Relaxed structures from a DFT study of an ordered monolayer of the carboxylic acid C19H38O2 (R-COOH → RCOO* + H*, R = octadecyl, H* on a surface anion) on bare monoclinic HfO2(001)

They can include metastable forms, forms that only their symmetry keeps from distorting, and reference structures, such as a clean host or a free molecule. Many lattices were held, and may come from another functional. Learned potentials proposed many of the starting structures, and made any amorphous part.

A slab (38 C, 76 H, 24 Hf and 52 O atoms), relaxed in rev-vdW-DF2 with the first 18 atoms held:
190
Lattice="-10.179 5.1842 0 -5.0895 -5.1842 0 0 0 54" pbc="T T F"
O -11.226 -1.498 1
O -6.136 -1.498 1
O -11.226 3.686 1
O -13.978 1.035 1.263
O -8.889 1.035 1.263
O -3.799 1.035 1.263
Hf -12.462 -0.235 1.895
Hf -7.373 -0.235 1.895
Hf -2.283 -0.235 1.895
Hf -4.983 -2.785 2.099
Hf -10.072 2.399 2.099
Hf -4.983 2.399 2.099
O -8.629 -1.515 2.667
O -3.539 -1.515 2.667
O -8.629 3.67 2.667
O -6.546 -3.885 2.998
O -11.635 1.299 2.998
O -6.546 1.299 2.998
O -11.334 -1.21 3.568
O -6.233 -1.226 3.571
O -11.338 3.968 3.591
O -4.224 -3.586 4.002
O -9.324 1.623 4.008
O -4.218 1.6 4.011
Hf -7.688 -2.385 4.462
Hf -2.608 -2.394 4.471
Hf -7.706 2.814 4.452
Hf -5.423 -4.969 4.84
Hf -10.536 0.236 4.825
Hf -5.418 0.205 4.83
O -8.907 -0.958 5.227
O -3.84 -1.035 5.309
O -8.93 4.179 5.293
O -6.991 -3.9 5.747
O -12.104 1.29 5.737
O -6.992 1.3 5.725
O -11.661 -1.339 6.13
O -6.564 -1.361 6.156
O -1.469 -1.363 6.206
O -4.633 -4.223 6.711
O -4.668 0.932 6.698
O -9.772 0.956 6.722
Hf -3.012 -0.257 7.116
Hf -13.175 -0.24 7.118
Hf -8.122 -0.236 7.051
Hf -5.89 2.38 7.416
Hf -5.83 -2.817 7.502
Hf -10.922 2.404 7.556
O -9.325 -1.673 7.779
O -9.246 3.494 7.943
O -4.282 -1.558 8.013
O -7.425 1.285 8.34
O -7.412 -3.909 8.364
O -12.423 1.243 8.387
O -12.004 -1.281 8.799
O -7.012 -1.285 8.768
O -1.919 -1.23 8.869
O -5.093 1.632 9.328
O -5.064 -3.556 9.375
O -10.152 1.697 9.534
Hf -8.544 -2.471 9.629
Hf -8.391 2.66 9.802
Hf -3.517 -2.318 9.926
Hf -6.192 0.129 9.968
Hf -11.451 0.264 10.117
Hf -1.242 0.297 10.165
O -9.502 -0.868 10.513
O -9.579 4.283 10.523
O -4.855 -1.067 10.759
O -7.586 -3.535 10.936
H -8.899 -0.166 10.905
O -7.657 1.041 10.919
O -12.96 1.262 10.908
H -14.099 -0.21 10.961
O -12.203 -1.475 11.362
O -2.232 -1.269 11.454
O -11.079 0.071 12.438
O -0.873 0.141 12.427
C -11.747 -0.994 12.502
C -1.627 -0.868 12.54
H -6.795 1.582 12.772
H -3.099 -3.157 13.13
H -7.54 -0.66 13.631
C -1.743 -1.626 13.821
C -6.641 1.984 13.783
H -11.021 2.908 13.84
C -6.991 3.483 13.775
H -8.09 3.586 13.88
C -2.978 -2.506 14.011
H -5.575 1.851 14.039
H -3.889 -1.881 14.077
H -14.224 0.205 14.537
H -8.592 1.431 14.501
H -8.417 -2.951 14.605
H -11.62 -1.154 14.612
H -1.609 -0.905 14.646
C -7.353 -0.317 14.668
C -7.535 1.199 14.743
H -6.306 -0.59 14.899
H -12.017 1.291 15.188
C -12.989 1.818 15.264
H -9.341 -0.742 15.382
C -14.084 0.775 15.474
C -8.205 -2.563 15.621
C -8.3 -1.038 15.626
H -4.878 -3.913 15.657
H -4.298 0.057 15.71
H -7.377 1.54 15.785
H -9.668 3.284 15.8
H -7.168 -2.874 15.852
H -2.729 -2.721 16.161
H -5.107 2.336 16.413
H -12.731 -0.571 16.489
C -13.756 -0.176 16.627
C -4.074 2.002 16.638
H -8.119 -0.671 16.656
C -4.053 0.477 16.706
H -5.296 -2.011 16.844
C -9.63 3.831 16.762
H -3.027 0.128 16.939
H -10.658 4.204 16.938
H -10.19 1.121 16.971
H -6.048 0.293 17.522
H -8.934 -2.775 17.643
H -13.724 0.391 17.577
H -8.209 2.502 17.706
C -5.043 -1.595 17.837
C -5.027 -0.071 17.751
H -6.248 -4.074 17.932
C -10.181 1.642 17.949
C -9.248 2.85 17.869
H -4.022 -1.959 18.067
H -11.219 1.992 18.113
H -10.806 -1.069 18.186
H -7.041 -1.791 18.654
H -4.771 0.351 18.742
H -9.237 3.375 18.844
C -6.004 -3.674 18.935
C -6.016 -2.147 18.878
H -8.779 0.272 18.868
H -2.061 -1.005 18.953
C -9.806 0.649 19.047
H -4.974 -4.017 19.152
C -10.773 -0.53 19.154
H -11.798 -0.145 19.32
H -6.431 1.987 19.483
H -2.9 1.234 19.757
H -5.764 -1.736 19.875
C -1.813 -0.63 19.966
C -1.865 0.898 19.962
H -9.764 1.177 20.02
H -13.055 2.002 19.95
H -9.407 -1.931 20.082
H -10.952 4.228 20.162
C -10.415 -1.509 20.271
C -6.333 2.536 20.438
H -7.332 2.962 20.646
H -3.785 -0.971 20.788
H -7.199 -0.065 20.841
H -13.899 -0.222 20.933
H -6.706 -3.907 20.973
C -2.742 -1.286 20.985
C -12.843 2.371 20.973
H -10.329 -0.955 21.227
H -11.805 2.056 21.198
H -4.984 1.087 21.309
C -5.956 1.559 21.551
H -4.657 -3.177 21.716
C -7 0.468 21.791
C -13.7 0.176 21.943
C -3.623 -3.483 21.957
H -2.498 -0.914 21.999
H -7.84 -2.147 22.119
H -7.961 0.937 22.079
H -12.69 -0.157 22.233
H -5.79 2.12 22.491
H -5.62 -1.005 22.568
H -14.421 -0.29 22.634
C -6.585 -0.547 22.858
H -3.423 -3.104 22.977
C -7.619 -1.651 23.083
H -8.575 -1.198 23.413
H -3.387 0.875 23.392
H -6.238 -3.172 23.751
H -6.393 -0.02 23.813
C -7.178 -2.705 24.1
C -3.143 1.396 24.331
H -4.082 1.828 24.716
H -6.934 -2.208 25.057
H -2.8 0.641 25.056
